Relaxed structures: I4/mcm Ta2B(101) on P63/mmc La(0001)

6 cells of Ta2B(101) on 11 of La(0001), with [11-1] along [5-4-10]; the film is strained by +4.8% and −2.0% in the plane and −0.5% along its normal. The learned potential PET-MAD placed the film on the substrate, for up to three pairs of terminations. DFT then relaxed up to 6 Å on each side of the interface, with the rest of the substrate held and the rest of the film rigid, and the same atoms of each slab alone.

The strained slab of I4/mcm Ta2B(101) alone (42 B and 84 Ta atoms), relaxed in r2SCAN+rVV10:
126
Lattice="-1.8751 9.7435 0 -13.1259 -3.2478 0 0 0 25.6" pbc="T T F"
Ta -12.059 -2.933 7.058
Ta -3.621 0.856 7.058
Ta -8.309 1.397 7.058
Ta -12.996 1.939 7.058
Ta -4.558 5.727 7.058
Ta -9.246 6.269 7.058
B -1.394 0.104 7.526
B -6.082 0.646 7.526
B -10.77 1.186 7.526
B -2.331 4.976 7.526
B -7.019 5.517 7.526
B -11.707 6.059 7.526
Ta -9.62 -1.376 7.578
Ta -1.182 2.413 7.578
Ta -5.87 2.955 7.578
Ta -10.557 3.495 7.578
Ta -2.119 7.284 7.578
Ta -6.807 7.826 7.578
Ta -7.243 -0.995 8.782
Ta -11.931 -0.453 8.782
Ta -3.493 3.336 8.782
Ta -8.181 3.877 8.782
Ta -12.868 4.419 8.781
Ta -4.43 8.208 8.782
B -2.302 0.916 9.005
B -6.99 1.457 9.005
B -11.678 1.999 9.006
B -3.239 5.788 9.006
B -7.927 6.329 9.006
B -12.615 6.87 9.005
Ta -0.061 0.16 9.46
Ta -4.748 0.702 9.46
Ta -9.436 1.243 9.46
Ta -0.998 5.032 9.46
Ta -5.686 5.573 9.46
Ta -10.374 6.115 9.46
Ta -9.681 -1.287 10.621
Ta -1.243 2.502 10.621
Ta -5.93 3.043 10.621
Ta -10.618 3.585 10.621
Ta -2.18 7.374 10.621
Ta -6.868 7.915 10.621
B -12.081 -1.549 11.026
B -3.643 2.24 11.026
B -8.33 2.781 11.026
B -13.018 3.322 11.026
B -4.58 7.112 11.026
B -9.267 7.653 11.026
Ta -2.549 -0.156 11.26
Ta -7.237 0.385 11.26
Ta -11.925 0.927 11.26
Ta -3.487 4.716 11.26
Ta -8.174 5.257 11.26
Ta -12.862 5.798 11.26
Ta -0.195 0.209 12.501
Ta -4.883 0.75 12.501
Ta -9.571 1.291 12.501
Ta -1.132 5.08 12.501
Ta -5.82 5.622 12.501
Ta -10.508 6.163 12.501
B -8.524 -1.047 12.804
B -13.211 -0.506 12.804
B -4.773 3.283 12.804
B -9.461 3.825 12.804
B -14.149 4.366 12.804
B -5.711 8.155 12.804
Ta -10.914 -1.391 13.122
Ta -2.476 2.399 13.122
Ta -7.164 2.94 13.122
Ta -11.852 3.481 13.122
Ta -3.414 7.27 13.122
Ta -8.101 7.812 13.122
Ta -2.582 -0.112 14.356
Ta -7.27 0.429 14.356
Ta -11.957 0.97 14.356
Ta -3.519 4.76 14.356
Ta -8.207 5.301 14.356
Ta -12.895 5.842 14.356
B -4.922 -0.528 14.557
B -9.61 0.013 14.557
B -1.172 3.803 14.557
B -5.86 4.344 14.557
B -10.547 4.885 14.557
B -2.109 8.674 14.557
Ta -13.338 -1.747 14.967
Ta -4.899 2.042 14.967
Ta -9.587 2.584 14.967
Ta -14.275 3.125 14.967
Ta -5.837 6.914 14.967
Ta -10.525 7.456 14.967
Ta -10.977 -1.231 16.179
Ta -2.538 2.558 16.179
Ta -7.226 3.1 16.179
Ta -11.914 3.641 16.179
Ta -3.476 7.43 16.179
Ta -8.164 7.972 16.179
B -1.616 0.298 16.615
B -6.304 0.84 16.615
B -10.992 1.381 16.615
B -2.554 5.17 16.615
B -7.241 5.711 16.615
B -11.929 6.253 16.615
Ta -3.948 -0.23 16.827
Ta -8.636 0.311 16.827
Ta -13.324 0.853 16.827
Ta -4.886 4.642 16.827
Ta -9.574 5.183 16.827
Ta -14.262 5.724 16.827
Ta -13.365 -1.694 18.038
Ta -4.927 2.095 18.038
Ta -9.615 2.636 18.038
Ta -14.303 3.177 18.038
Ta -5.865 6.967 18.038
Ta -10.553 7.508 18.038
B -10.948 -2.626 18.099
B -2.51 1.164 18.099
B -7.198 1.705 18.099
B -11.886 2.246 18.099
B -3.448 6.035 18.099
B -8.136 6.577 18.099
Ta -6.317 -0.539 18.541
Ta -11.005 0.003 18.541
Ta -2.567 3.792 18.541
Ta -7.255 4.333 18.541
Ta -11.943 4.874 18.541
Ta -3.505 8.663 18.541
